Relaxed structures from a DFT study of O on N's site at the threading screw (c-type) dislocation in GaN (P63mc)

They can include metastable forms and reference structures, such as a clean host or a free molecule. Learned potentials proposed many of the starting structures, and made any amorphous part.

The defect in the dipole's cell (Ga336N335O, charge +1), relaxed in r2SCAN:
672
Lattice="17.5781 -19.2567 2.5678 20.6375 19.2567 -2.5087 0 0 10.3674" pbc="T T T"
N 15.381 13.301 -1.387
N 16.967 10.536 -1.337
N 23.314 10.562 -1.308
N 24.897 13.327 -1.297
N 20.14 10.552 -1.245
N 18.548 13.313 -1.19
N 21.723 13.323 -1.164
N 23.295 16.092 -0.995
Ga 13.749 8.698 -0.914
Ga 26.522 8.73 -0.895
N 20.12 16.083 -0.95
Ga 15.348 11.451 -0.797
Ga 15.342 5.95 -0.657
Ga 24.918 5.994 -0.683
Ga 16.94 8.703 -0.682
Ga 23.328 8.73 -0.671
Ga 24.926 11.476 -0.737
Ga 20.134 8.719 -0.599
Ga 18.537 11.459 -0.619
Ga 21.732 11.47 -0.6
Ga 16.939 14.207 -0.571
Ga 18.537 5.966 -0.507
Ga 21.728 5.982 -0.512
Ga 20.131 14.212 -0.462
Ga 23.324 14.221 -0.514
N 4.252 3.242 -0.254
Ga 16.948 3.215 -0.324
Ga 20.136 3.229 -0.272
Ga 23.316 3.253 -0.336
Ga 18.526 16.955 -0.242
Ga 21.71 16.964 -0.228
Ga 12.195 0.461 0.019
Ga 15.38 0.467 -0.007
Ga 18.56 0.472 0.01
Ga 21.728 0.489 0.024
Ga 24.881 0.527 -0.001
N 32.815 3.209 -0.007
N 7.497 3.231 0.056
N 9.264 0.388 0.232
Ga 2.637 2.288 0.227
Ga 5.831 2.286 0.349
Ga 23.376 -2.261 0.405
Ga 34.469 2.26 0.377
N 28.247 -3.159 0.515
Ga 13.822 -2.284 0.48
N 9.053 5.952 0.502
N 31.233 5.961 0.463
Ga 26.571 -2.213 0.637
Ga 31.272 2.235 0.635
N 29.592 3.204 0.626
N 10.62 8.707 0.699
N 29.657 8.725 0.727
Ga 24.979 -5.016 0.794
N 8.947 -3.148 0.771
N 10.74 3.215 0.807
Ga 32.878 5.018 0.841
N 7.43 -5.928 0.913
Ga 12.242 -5.024 0.904
Ga 10.632 -2.245 0.934
Ga 9.052 2.385 0.87
Ga 7.395 5.031 0.871
N 28.068 5.956 0.919
N 12.222 5.946 0.973
N 13.792 8.7 1.041
Ga 10.65 -7.771 1.134
Ga 26.567 -7.784 1.089
N 26.487 8.726 1.061
Ga 28.149 -5.005 1.205
N 31.386 -3.167 1.154
Ga 8.986 7.778 1.152
N 15.39 11.444 1.156
N 24.901 11.493 1.218
N 5.814 -3.166 1.31
N 26.499 3.161 1.328
Ga 29.723 5.029 1.3
N 15.371 5.922 1.3
N 24.904 5.95 1.273
N 16.963 8.689 1.272
N 23.315 8.718 1.283
N 18.553 11.465 1.335
Ga 9.063 -4.986 1.357
N 13.799 3.138 1.439
Ga 10.582 5.024 1.391
N 18.55 5.935 1.447
N 21.729 5.947 1.443
N 20.138 8.707 1.355
N 21.727 11.479 1.353
N 16.976 14.227 1.383
N 23.31 14.251 1.441
Ga 7.478 -7.771 1.491
Ga 29.739 -7.791 1.453
N 34.524 -3.172 1.519
Ga 29.738 -2.242 1.544
Ga 12.163 7.786 1.539
Ga 28.117 7.802 1.535
N 20.139 14.236 1.492
O 28.389 0.434 1.631
N 16.969 3.167 1.633
N 23.333 3.18 1.621
Ga 31.333 -5.041 1.692
N 7.163 -0.372 1.658
N 20.149 3.181 1.684
Ga 13.757 10.536 1.651
Ga 26.524 10.565 1.709
N 18.548 16.994 1.712
N 21.715 17.002 1.726
Ga 5.877 -5.032 1.779
N 1.029 -0.41 1.849
N 4.167 -0.391 1.801
Ga 28.163 2.37 1.814
Ga 26.53 5.062 1.807
Ga 15.346 7.783 1.841
Ga 24.931 7.811 1.842
Ga 15.372 13.256 1.844
Ga 7.397 -2.254 1.884
N 32.908 -0.38 1.864
N 36.08 -0.413 1.918
N 15.408 0.396 1.949
Ga 13.749 5.028 1.869
Ga 16.951 10.527 1.893
Ga 23.335 10.56 1.922
Ga 24.93 13.317 1.931
N 29.648 -0.291 2.02
N 12.248 0.29 1.974
N 18.578 0.421 1.966
N 21.75 0.432 1.982
N 24.936 0.414 1.98
Ga 18.543 7.792 1.997
Ga 21.737 7.807 1.999
Ga 20.141 10.547 1.986
Ga 18.545 13.287 2.04
Ga 12.227 2.219 2.053
Ga 16.946 5.043 2.099
Ga 23.334 5.064 2.084
Ga 21.736 13.302 2.065
N 18.614 -16.022 2.246
Ga 4.252 -2.28 2.183
Ga 32.916 -2.297 2.155
N 2.623 2.352 2.183
Ga 20.14 5.055 2.165
Ga 23.325 16.057 2.232
N 15.401 -16.03 2.299
N 17.013 -2.337 2.281
N 20.203 -2.325 2.271
Ga 8.805 0.343 2.305
Ga 15.375 2.289 2.319
Ga 24.933 2.323 2.296
N 34.45 2.341 2.338
N 5.808 2.381 2.299
Ga 20.132 16.041 2.278
N 13.834 -2.362 2.432
N 23.403 -2.32 2.367
Ga 18.555 2.303 2.401
Ga 21.74 2.317 2.406
N 17.003 -13.29 2.497
N 20.214 -13.284 2.507
N 18.611 -5.072 2.488
N 21.81 -5.064 2.544
N 13.792 -13.294 2.646
N 18.609 -10.549 2.604
N 17.01 -7.814 2.629
N 20.212 -7.807 2.619
N 15.417 -5.082 2.583
N 26.631 -2.342 2.62
Ga 2.607 0.462 2.585
Ga 5.72 0.474 2.58
N 31.245 2.421 2.623
N 23.427 -13.288 2.69
N 15.403 -10.555 2.679
N 21.816 -10.546 2.684
Ga 16.994 -0.454 2.703
Ga 20.158 -0.445 2.713
Ga 34.509 0.441 2.687
Ga 37.668 0.453 2.663
Ga 31.438 0.554 2.696
Ga 17.022 -16.974 2.796
N 13.811 -7.819 2.79
N 23.413 -7.802 2.761
N 25.007 -5.061 2.751
Ga 13.84 -0.46 2.752
Ga 23.303 -0.433 2.757
N 8.966 2.27 2.826
N 7.424 5.061 2.825
N 32.851 5.078 2.797
N 12.2 -10.542 2.902
N 25.018 -10.549 2.919
N 12.23 -5.093 2.856
N 10.677 -2.423 2.894
Ga 26.294 -0.534 2.92
N 26.603 -7.795 3.046
Ga 18.606 -3.204 2.983
Ga 21.785 -3.196 3.03
Ga 4.206 3.213 2.972
Ga 15.422 -14.228 3.119
Ga 18.611 -14.222 3.055
Ga 21.796 -14.22 3.144
N 10.609 -7.775 3.092
Ga 15.438 -3.212 3.067
Ga 10.714 -0.537 3.105
N 9.033 7.769 3.11
Ga 17.017 -11.472 3.233
Ga 20.203 -11.467 3.238
Ga 17.023 -5.964 3.204
Ga 20.202 -5.956 3.188
N 28.197 -5.053 3.164
Ga 24.969 -3.203 3.213
Ga 32.888 3.204 3.216
Ga 15.429 -8.722 3.338
Ga 18.612 -8.715 3.256
Ga 21.795 -8.711 3.326
Ga 23.381 -5.952 3.322
N 9.009 -4.994 3.318
Ga 7.38 3.18 3.269
N 29.635 5.018 3.261
Ga 13.83 -11.471 3.381
Ga 23.385 -11.469 3.403
N 7.434 -7.758 3.448
N 29.785 -7.795 3.409
Ga 13.851 -5.977 3.38
Ga 12.299 -3.243 3.361
N 10.628 4.972 3.353
Ga 24.974 -8.714 3.545
N 29.923 -2.476 3.485
N 12.205 7.754 3.497
N 28.069 7.787 3.492
Ga 12.239 -8.707 3.564
Ga 26.557 -5.957 3.624
N 31.413 -5.082 3.641
N 13.791 10.531 3.607
Ga 10.653 -11.467 3.672
Ga 10.654 -5.936 3.721
N 5.845 -4.982 3.737
Ga 28.197 -3.237 3.749
N 27.96 2.215 3.744
Ga 8.98 5.925 3.727
Ga 31.294 5.942 3.69
N 26.489 10.559 3.664
N 7.429 -2.173 3.843
N 13.796 4.987 3.827
N 26.465 5.028 3.761
N 15.377 7.765 3.796
N 24.898 7.796 3.796
N 16.966 10.537 3.846
N 15.379 13.303 3.796
Ga 9.064 -8.697 3.893
Ga 28.151 -8.716 3.876
Ga 29.643 3.197 3.866
Ga 10.573 8.698 3.927
N 20.14 10.552 3.939
N 23.314 10.559 3.876
N 24.897 13.326 3.887
Ga 29.751 -5.971 4.044
Ga 9.079 -3.167 3.975
N 12.242 2.176 3.998
Ga 10.565 3.137 3.999
N 23.305 5.038 4.036
N 18.553 7.781 3.95
N 21.726 7.794 3.952
Ga 29.703 8.717 3.954
N 18.547 13.314 3.994
N 21.723 13.323 4.02
Ga 7.478 -5.932 4.14
N 32.985 -2.267 4.103
N 4.256 -2.233 4.139
Ga 29.733 -0.686 4.097
N 16.966 5.013 4.053
N 20.139 5.028 4.118
Ga 28.109 5.969 4.148
N 24.871 2.278 4.245
Ga 12.153 5.931 4.2
N 20.117 16.084 4.234
N 23.294 16.092 4.189
N 15.382 2.247 4.272
Ga 13.749 8.698 4.27
Ga 26.522 8.726 4.289
Ga 31.394 -3.303 4.405
N 18.556 2.266 4.355
N 21.725 2.277 4.359
Ga 15.347 11.452 4.387
Ga 24.927 11.475 4.446
Ga 5.897 -3.177 4.535
N 2.647 0.502 4.537
N 5.85 0.536 4.513
Ga 15.342 5.95 4.527
Ga 24.922 5.985 4.502
Ga 16.94 8.704 4.501
Ga 23.33 8.727 4.513
N 31.307 0.403 4.637
N 34.495 0.48 4.64
N 37.675 0.491 4.617
Ga 26.512 3.243 4.552
Ga 20.134 8.719 4.585
Ga 18.537 11.46 4.565
Ga 21.733 11.469 4.584
Ga 16.937 14.208 4.612
Ga 34.528 -3.231 4.745
N 13.774 -0.51 4.708
N 16.973 -0.491 4.657
N 20.15 -0.482 4.666
N 23.301 -0.474 4.708
Ga 13.74 3.2 4.661
Ga 18.537 5.966 4.677
Ga 21.729 5.981 4.672
Ga 20.13 14.212 4.722
Ga 23.324 14.221 4.67
N 17.01 -16.917 4.754
N 26.358 -0.481 4.808
Ga 23.317 3.251 4.846
N 18.597 -3.228 4.938
Ga 7.507 -0.404 4.897
Ga 27.998 0.483 4.908
N 4.251 3.242 4.929
Ga 16.948 3.215 4.86
Ga 20.135 3.229 4.912
Ga 18.522 16.956 4.942
N 18.607 -14.174 5.01
N 15.391 -3.234 5.023
N 21.801 -3.222 4.985
Ga 4.26 -0.449 5.035
Ga 21.708 16.964 4.955
N 15.407 -14.181 5.074
N 21.804 -14.165 5.098
N 20.211 -5.964 5.142
Ga 1.061 -0.462 5.078
Ga 32.9 -0.509 5.082
Ga 36.092 -0.476 5.145
N 10.464 -0.407 5.085
N 17.007 -11.443 5.187
N 20.21 -11.437 5.191
N 18.61 -8.704 5.209
N 17.005 -5.968 5.158
N 25.009 -3.221 5.172
Ga 12.195 0.461 5.203
Ga 15.378 0.467 5.177
Ga 18.555 0.473 5.195
Ga 21.715 0.489 5.217
Ga 24.833 0.541 5.239
N 7.497 3.231 5.24
N 32.81 3.208 5.179
N 13.805 -11.444 5.335
N 15.405 -8.707 5.292
N 21.815 -8.704 5.28
N 13.795 -5.966 5.336
N 23.417 -5.963 5.278
N 12.165 -3.208 5.324
N 23.413 -11.447 5.357
N 9.264 0.388 5.415
Ga 2.636 2.288 5.411
Ga 15.426 -16.059 5.526
Ga 18.607 -16.049 5.474
N 12.198 -8.706 5.52
N 25.017 -8.714 5.501
Ga 17.001 -2.285 5.51
Ga 20.185 -2.28 5.5
Ga 5.83 2.287 5.533
N 10.607 -11.47 5.629
N 26.619 -5.953 5.582
Ga 23.369 -2.266 5.59
Ga 34.465 2.26 5.561
N 31.229 5.958 5.648
Ga 17.016 -13.302 5.727
Ga 20.197 -13.296 5.736
N 10.59 -5.938 5.68
Ga 18.606 -5.037 5.718
N 28.244 -3.163 5.7
Ga 13.821 -2.284 5.664
N 9.053 5.952 5.686
Ga 18.608 -10.545 5.834
N 9.02 -8.704 5.85
N 28.199 -8.724 5.834
Ga 20.202 -7.79 5.85
Ga 15.423 -5.04 5.813
Ga 21.792 -5.032 5.774
Ga 31.259 2.244 5.823
N 29.573 3.198 5.808
Ga 13.838 -13.3 5.873
Ga 23.379 -13.302 5.916
Ga 15.425 -10.548 5.909
Ga 21.794 -10.544 5.914
Ga 17.017 -7.793 5.859
Ga 26.547 -2.27 5.858
N 10.62 8.707 5.883
N 29.656 8.726 5.91
Ga 13.832 -7.793 6.021
Ga 23.388 -7.791 5.992
N 29.791 -5.95 6.001
Ga 24.971 -5.029 5.988
N 8.947 -3.148 5.955
N 10.74 3.215 5.991
Ga 32.875 5.018 6.025
Ga 24.979 -10.555 6.147
Ga 12.239 -10.547 6.129
N 7.43 -5.929 6.097
Ga 12.241 -5.025 6.087
Ga 10.632 -2.245 6.118
Ga 9.052 2.385 6.054
Ga 7.395 5.032 6.055
N 28.065 5.959 6.102
N 12.222 5.946 6.157
N 13.792 8.699 6.225
N 26.487 8.727 6.244
Ga 10.65 -7.772 6.318
Ga 26.567 -7.787 6.274
N 31.375 -3.162 6.339
Ga 8.986 7.779 6.336
N 15.391 11.442 6.34
Ga 28.151 -5.008 6.39
N 24.9 11.494 6.401
Ga 9.062 -4.986 6.541
N 5.814 -3.166 6.494
N 26.5 3.167 6.511
Ga 29.714 5.021 6.48
N 15.371 5.922 6.484
N 24.904 5.952 6.456
N 16.964 8.688 6.455
N 20.138 8.707 6.538
N 23.315 8.719 6.466
N 18.554 11.465 6.518
N 21.727 11.479 6.537
Ga 29.74 -7.793 6.637
N 13.799 3.138 6.622
Ga 10.582 5.024 6.575
N 18.55 5.934 6.631
N 21.729 5.948 6.626
N 16.978 14.226 6.566
N 23.31 14.251 6.625
Ga 7.478 -7.772 6.675
N 34.519 -3.169 6.702
Ga 29.739 -2.208 6.739
Ga 12.163 7.786 6.723
Ga 28.116 7.803 6.719
N 20.14 14.236 6.675
N 7.162 -0.373 6.842
N 16.97 3.167 6.817
N 23.331 3.184 6.803
Ga 13.758 10.535 6.834
Ga 31.33 -5.038 6.874
N 28.253 0.355 6.898
N 20.151 3.18 6.868
Ga 26.524 10.565 6.892
N 18.552 16.994 6.895
N 21.716 17.002 6.91
Ga 5.877 -5.032 6.963
N 1.026 -0.41 7.033
N 4.165 -0.391 6.985
Ga 28.136 2.297 6.997
Ga 26.531 5.057 6.985
Ga 15.346 7.783 7.025
Ga 24.931 7.811 7.025
Ga 15.374 13.253 7.027
Ga 7.397 -2.254 7.068
N 32.88 -0.373 7.051
N 36.07 -0.412 7.102
N 15.41 0.395 7.133
Ga 13.749 5.027 7.053
Ga 16.952 10.526 7.077
Ga 23.335 10.56 7.105
Ga 24.931 13.317 7.115
N 29.55 -0.283 7.215
N 12.248 0.29 7.158
N 18.583 0.42 7.151
N 21.766 0.428 7.172
N 24.961 0.424 7.186
Ga 12.227 2.219 7.237
Ga 18.543 7.792 7.181
Ga 21.737 7.807 7.183
Ga 20.141 10.547 7.169
Ga 18.547 13.286 7.223
Ga 21.737 13.301 7.249
Ga 32.909 -2.294 7.338
Ga 16.946 5.043 7.283
Ga 20.141 5.054 7.348
Ga 23.334 5.065 7.267
N 18.613 -16.022 7.43
Ga 4.251 -2.28 7.367
N 2.622 2.352 7.367
Ga 23.326 16.057 7.416
N 15.399 -16.031 7.483
N 17.014 -2.337 7.464
N 20.205 -2.325 7.455
N 23.408 -2.317 7.548
Ga 8.805 0.343 7.489
Ga 15.376 2.288 7.502
Ga 24.935 2.331 7.48
N 34.446 2.342 7.521
N 5.807 2.381 7.482
Ga 20.134 16.04 7.462
N 13.834 -2.362 7.615
Ga 18.557 2.302 7.585
Ga 21.744 2.314 7.589
N 17.003 -13.29 7.681
N 20.214 -13.284 7.691
N 18.612 -5.071 7.672
N 21.811 -5.061 7.728
N 13.79 -13.295 7.83
N 18.609 -10.549 7.788
N 17.01 -7.814 7.812
N 20.213 -7.806 7.803
N 15.417 -5.082 7.766
N 26.636 -2.328 7.827
Ga 2.605 0.462 7.768
Ga 5.719 0.474 7.764
Ga 37.662 0.453 7.846
N 31.231 2.428 7.814
N 23.427 -13.287 7.874
N 15.403 -10.555 7.863
N 21.817 -10.544 7.869
N 23.414 -7.798 7.946
N 25.008 -5.044 7.943
Ga 13.841 -0.46 7.936
Ga 16.997 -0.454 7.887
Ga 20.169 -0.445 7.896
Ga 23.35 -0.431 7.94
Ga 34.493 0.443 7.868
Ga 31.381 0.549 7.865
Ga 17.021 -16.974 7.98
N 13.811 -7.819 7.974
N 12.23 -5.093 8.04
Ga 26.566 -0.421 7.95
N 8.966 2.27 8.01
N 7.424 5.062 8.009
N 32.851 5.078 7.981
N 12.199 -10.543 8.086
N 25.018 -10.548 8.103
N 10.677 -2.423 8.078
Ga 18.61 -14.221 8.239
N 26.603 -7.794 8.23
Ga 18.608 -3.203 8.167
Ga 21.793 -3.191 8.212
Ga 4.205 3.213 8.156
Ga 15.421 -14.228 8.303
Ga 21.796 -14.22 8.328
N 10.609 -7.775 8.275
N 28.201 -5.055 8.348
Ga 15.439 -3.212 8.25
Ga 10.715 -0.537 8.288
N 9.033 7.77 8.294
Ga 17.017 -11.472 8.417
Ga 20.203 -11.466 8.422
Ga 18.612 -8.714 8.44
Ga 17.024 -5.963 8.388
Ga 20.204 -5.954 8.371
Ga 24.987 -3.169 8.402
Ga 32.885 3.202 8.4
N 29.637 5.038 8.442
Ga 15.429 -8.722 8.522
Ga 21.796 -8.708 8.51
Ga 23.386 -5.945 8.506
N 9.01 -4.994 8.502
Ga 12.299 -3.243 8.544
Ga 7.379 3.18 8.452
N 10.628 4.972 8.536
Ga 13.829 -11.472 8.564
Ga 23.385 -11.468 8.587
N 7.434 -7.758 8.632
N 29.785 -7.795 8.594
Ga 13.851 -5.977 8.564
Ga 12.239 -8.707 8.747
Ga 24.975 -8.712 8.728
N 29.93 -2.481 8.688
N 12.204 7.755 8.681
N 28.069 7.794 8.676
Ga 26.557 -5.953 8.804
N 31.417 -5.087 8.823
N 13.79 10.532 8.79
N 26.489 10.562 8.848
Ga 10.652 -11.468 8.855
Ga 10.654 -5.936 8.904
N 5.845 -4.982 8.921
Ga 28.195 -3.235 8.92
N 26.461 5.048 8.942
Ga 8.98 5.925 8.91
Ga 31.297 5.95 8.871
N 7.429 -2.173 9.026
N 27.96 2.289 8.957
Ga 29.653 3.225 9.038
N 13.796 4.987 9.01
N 15.376 7.766 8.98
N 24.896 7.803 8.979
Ga 9.064 -8.696 9.077
Ga 28.151 -8.715 9.06
N 18.553 7.78 9.134
N 21.725 7.795 9.136
Ga 10.573 8.699 9.11
Ga 29.704 8.72 9.137
Ga 29.752 -5.971 9.229
Ga 9.079 -3.167 9.159
N 12.242 2.176 9.182
Ga 10.565 3.137 9.182
N 16.966 5.013 9.237
N 23.304 5.041 9.22
Ga 7.479 -5.932 9.324
N 32.991 -2.267 9.286
N 4.256 -2.233 9.322
Ga 29.768 -0.699 9.31
N 20.139 5.028 9.301
Ga 28.109 5.977 9.33
N 24.873 2.293 9.431
Ga 12.153 5.931 9.384
N 15.382 2.247 9.456
N 18.557 2.266 9.539
N 21.726 2.279 9.542
Ga 31.404 -3.311 9.588
Ga 5.898 -3.177 9.719
N 2.648 0.502 9.721
N 5.851 0.536 9.696
Ga 26.497 3.275 9.74
N 16.975 -0.491 9.841
N 20.157 -0.481 9.85
N 31.33 0.412 9.822
N 34.505 0.483 9.821
N 37.679 0.492 9.8
Ga 13.74 3.2 9.845
N 17.008 -16.917 9.937
Ga 34.532 -3.232 9.929
N 13.775 -0.51 9.892
N 23.32 -0.471 9.892
N 26.448 -0.427 9.954
Ga 28.051 0.575 9.979
N 18.6 -3.226 10.122
Ga 7.508 -0.404 10.081
N 18.607 -14.174 10.193
N 15.392 -3.233 10.206
N 21.807 -3.218 10.169
Ga 4.261 -0.449 10.219
N 15.407 -14.181 10.258
N 21.804 -14.165 10.281
N 17.006 -5.968 10.342
N 20.213 -5.962 10.326
Ga 1.063 -0.462 10.262
Ga 32.914 -0.508 10.261
Ga 36.098 -0.476 10.327
N 10.464 -0.407 10.268
N 17.008 -11.443 10.37
N 20.211 -11.437 10.375
N 18.611 -8.703 10.393
N 25.026 -3.197 10.362
N 13.806 -11.444 10.519
N 23.413 -11.446 10.541
N 15.405 -8.706 10.476
N 21.817 -8.701 10.464
N 13.796 -5.965 10.52
N 23.422 -5.956 10.462
N 12.166 -3.208 10.508
Ga 15.423 -16.059 10.709
Ga 18.606 -16.05 10.658
N 12.199 -8.704 10.704
N 25.018 -8.713 10.685
Ga 17.003 -2.284 10.693
Ga 20.188 -2.278 10.682
N 10.609 -11.463 10.812
N 26.622 -5.95 10.763
Ga 17.016 -13.302 10.91
Ga 20.197 -13.295 10.92
N 10.59 -5.937 10.864
Ga 18.608 -5.036 10.902
Ga 18.609 -10.545 11.018
N 9.02 -8.702 11.033
N 28.198 -8.723 11.017
Ga 17.018 -7.793 11.043
Ga 20.203 -7.789 11.033
Ga 15.424 -5.039 10.997
Ga 21.794 -5.03 10.956
Ga 13.838 -13.301 11.056
Ga 23.379 -13.301 11.1
Ga 15.426 -10.547 11.092
Ga 21.794 -10.543 11.097
Ga 13.833 -7.792 11.204
Ga 23.39 -7.786 11.174
N 29.79 -5.947 11.186
Ga 24.979 -10.554 11.331
Ga 12.241 -10.544 11.313
